Relaxed structures: Fm-3m Pt(100) on F-43m CdSe(100)

5 cells of Pt(100) on 2 of CdSe(100), with [031] along [001]; the film is strained by −1.8% and −1.8% in the plane and +2.8% along its normal. The learned potential PET-MAD placed the film on the substrate, for up to three pairs of terminations. DFT then relaxed up to 6 Å on each side of the interface, with the rest of the substrate held and the rest of the film rigid, and the same atoms of each slab alone.

The interface (16 Cd, 30 Pt and 16 Se atoms), relaxed in r2SCAN+rVV10:
62
Lattice="4.3211 4.3211 0 -4.3211 4.3211 0 0 0 50.4" pbc="T T F"
Se 2.143 4.314 7.444
Cd 2.156 2.676 9.328
Cd 2.163 5.965 9.318
Se -0.008 2.163 10.781
Se -0.001 6.483 10.774
Cd -4.298 4.322 12.321
Cd -0.021 4.327 12.324
Se -2.16 4.321 13.842
Se 2.16 4.321 13.842
Cd -2.161 2.161 15.37
Cd 2.161 2.161 15.37
Se 0 2.161 16.898
Se 0 6.482 16.898
Cd 0 0 18.426
Cd 0 4.321 18.426
Se -2.16 4.321 19.953
Se 2.16 4.321 19.953
Cd -2.161 2.161 21.481
Cd 2.161 2.161 21.481
Se 0 2.161 23.009
Se 0 6.482 23.009
Cd 0 0 24.537
Cd 0 4.321 24.537
Se -2.16 4.321 26.064
Se 2.16 4.321 26.064
Cd -2.1 6.453 27.586
Cd 2.105 6.519 27.578
Se -0.004 2.142 29.046
Se 0.018 6.379 29.17
Cd 3.713 4.288 30.506
Cd 0.662 4.07 30.747
Se -2.104 4.814 31.495
Pt 2.299 4.829 32.798
Pt 1.403 2.288 32.936
Pt -1.162 3.024 32.912
Pt -3.812 3.907 32.986
Pt -0.269 5.688 32.957
Pt -0.345 1.375 34.938
Pt 0.583 3.92 34.948
Pt 1.405 6.498 34.947
Pt -2.041 4.809 35.011
Pt -1.154 7.423 34.965
Pt 1.414 2.217 36.966
Pt -1.18 3.072 36.963
Pt -3.769 3.944 36.965
Pt 2.284 4.805 36.965
Pt -0.308 5.666 36.968
Pt -0.312 1.349 38.964
Pt 0.552 3.941 38.964
Pt -2.041 4.806 38.964
Pt 1.416 6.534 38.964
Pt -1.177 7.398 38.964
Pt 1.416 2.213 40.978
Pt -1.177 3.077 40.978
Pt -3.77 3.941 40.978
Pt 2.28 4.805 40.978
Pt -0.313 5.67 40.978
Pt -0.312 1.35 42.942
Pt 0.552 3.942 42.942
Pt -2.041 4.807 42.942
Pt 1.416 6.535 42.942
Pt -1.177 7.399 42.942

The slab of F-43m CdSe(100) alone (16 Cd and 16 Se atoms), relaxed in r2SCAN+rVV10:
32
Lattice="4.3211 4.3211 0 -4.3211 4.3211 0 0 0 38.4" pbc="T T F"
Se 2.143 4.314 6.692
Cd 2.156 2.676 8.576
Cd 2.163 5.965 8.566
Se -0.008 2.163 10.029
Se -0.001 6.483 10.023
Cd -4.298 4.322 11.57
Cd -0.021 4.327 11.572
Se -2.16 4.321 13.091
Se 2.16 4.321 13.091
Cd -2.161 2.161 14.618
Cd 2.161 2.161 14.618
Se 0 2.161 16.146
Se 0 6.482 16.146
Cd 0 0 17.674
Cd 0 4.321 17.674
Se -2.16 4.321 19.201
Se 2.16 4.321 19.201
Cd -2.161 2.161 20.729
Cd 2.161 2.161 20.729
Se 0 2.161 22.257
Se 0 6.482 22.257
Cd 0 0 23.785
Cd 0 4.321 23.785
Se -2.16 4.321 25.312
Se 2.16 4.321 25.312
Cd 2.167 2.184 26.831
Cd 2.169 6.459 26.831
Se 0.005 2.156 28.376
Se 0.007 6.478 28.375
Cd -3.797 4.314 29.83
Cd -0.513 4.315 29.824
Se -2.152 4.342 31.708

The strained slab of Fm-3m Pt(100) alone (30 Pt atoms), relaxed in r2SCAN+rVV10:
30
Lattice="4.3211 4.3211 0 -4.3211 4.3211 0 0 0 23.04" pbc="T T F"
Pt 1.415 2.207 6.553
Pt -1.177 3.071 6.553
Pt -3.77 3.935 6.553
Pt 2.279 4.799 6.553
Pt -0.313 5.663 6.553
Pt -0.313 1.342 8.512
Pt 0.551 3.934 8.512
Pt -2.042 4.798 8.512
Pt 1.415 6.527 8.512
Pt -1.177 7.391 8.512
Pt 1.415 2.205 10.512
Pt -1.177 3.069 10.512
Pt -3.77 3.933 10.512
Pt 2.28 4.797 10.512
Pt -0.313 5.661 10.512
Pt -0.312 1.339 12.523
Pt 0.552 3.932 12.523
Pt -2.041 4.796 12.523
Pt 1.416 6.525 12.523
Pt -1.177 7.389 12.523
Pt 1.416 2.204 14.537
Pt -1.177 3.068 14.537
Pt -3.77 3.932 14.537
Pt 2.28 4.796 14.537
Pt -0.313 5.66 14.537
Pt -0.312 1.341 16.501
Pt 0.552 3.933 16.501
Pt -2.041 4.797 16.501
Pt 1.416 6.526 16.501
Pt -1.177 7.39 16.501

The interface (16 Cd, 30 Pt and 16 Se atoms), relaxed in r2SCAN+rVV10:
62
Lattice="4.3211 4.3211 0 -4.3211 4.3211 0 0 0 48" pbc="T T F"
Cd 4.313 4.314 7.303
Se -1.885 4.318 7.421
Se 1.869 4.32 7.421
Cd 2.156 2.158 8.978
Cd 2.156 6.48 8.981
Se -0.004 2.148 10.529
Se -0.006 6.495 10.529
Cd 0 0 12.045
Cd 0 4.321 12.045
Se -2.16 4.321 13.573
Se 2.16 4.321 13.573
Cd -2.161 2.161 15.101
Cd 2.161 2.161 15.101
Se 0 2.161 16.629
Se 0 6.482 16.629
Cd 0 0 18.156
Cd 0 4.321 18.156
Se -2.16 4.321 19.684
Se 2.16 4.321 19.684
Cd -2.161 2.161 21.212
Cd 2.161 2.161 21.212
Se 0 2.161 22.739
Se 0 6.482 22.739
Cd 0 0 24.267
Cd 0 4.321 24.267
Se 2.169 4.794 25.722
Se -2.186 4.206 25.826
Cd 2.184 2.366 26.568
Se 0.081 2.653 28.248
Cd 2.408 5.187 28.465
Cd -2.53 4.33 28.585
Se -0.249 6.543 28.609
Pt 0.668 2.062 30.536
Pt -0.228 8.147 30.505
Pt -1.088 5.424 30.641
Pt -1.942 2.828 30.827
Pt 1.481 4.578 30.878
Pt -1.05 1.112 32.723
Pt 2.373 2.861 32.733
Pt -2.815 4.655 32.655
Pt 0.619 6.375 32.743
Pt -0.231 3.741 32.771
Pt 0.633 2.013 34.735
Pt -1.953 2.895 34.725
Pt 1.506 4.615 34.742
Pt -1.096 5.494 34.733
Pt -0.212 8.078 34.729
Pt -1.09 1.163 36.736
Pt 2.367 2.891 36.736
Pt -0.225 3.755 36.736
Pt -2.818 4.619 36.736
Pt 0.639 6.348 36.736
Pt 0.638 2.026 38.75
Pt -1.954 2.891 38.75
Pt 1.502 4.619 38.75
Pt -1.09 5.483 38.75
Pt -0.226 8.076 38.75
Pt -1.09 1.164 40.714
Pt 2.367 2.892 40.714
Pt -0.225 3.756 40.714
Pt -2.818 4.62 40.714
Pt 0.639 6.349 40.714

The slab of F-43m CdSe(100) alone (16 Cd and 16 Se atoms), relaxed in r2SCAN+rVV10:
32
Lattice="4.3211 4.3211 0 -4.3211 4.3211 0 0 0 35.84" pbc="T T F"
Cd 4.313 4.314 7.07
Se -1.885 4.318 7.188
Se 1.869 4.32 7.188
Cd 2.156 2.158 8.745
Cd 2.156 6.48 8.748
Se -0.004 2.148 10.296
Se -0.006 6.495 10.296
Cd 0 0 11.812
Cd 0 4.321 11.812
Se -2.16 4.321 13.34
Se 2.16 4.321 13.34
Cd -2.161 2.161 14.868
Cd 2.161 2.161 14.868
Se 0 2.161 16.396
Se 0 6.482 16.396
Cd 0 0 17.923
Cd 0 4.321 17.923
Se -2.16 4.321 19.451
Se 2.16 4.321 19.451
Cd -2.161 2.161 20.979
Cd 2.161 2.161 20.979
Se 0 2.161 22.506
Se 0 6.482 22.506
Cd 0 0 24.034
Cd 0 4.321 24.034
Se -2.148 4.319 25.554
Se 2.147 4.323 25.553
Cd -2.154 2.16 27.106
Cd -2.158 6.482 27.099
Se 0.005 1.881 28.664
Se 0.001 6.771 28.659
Cd 0 4.327 28.77
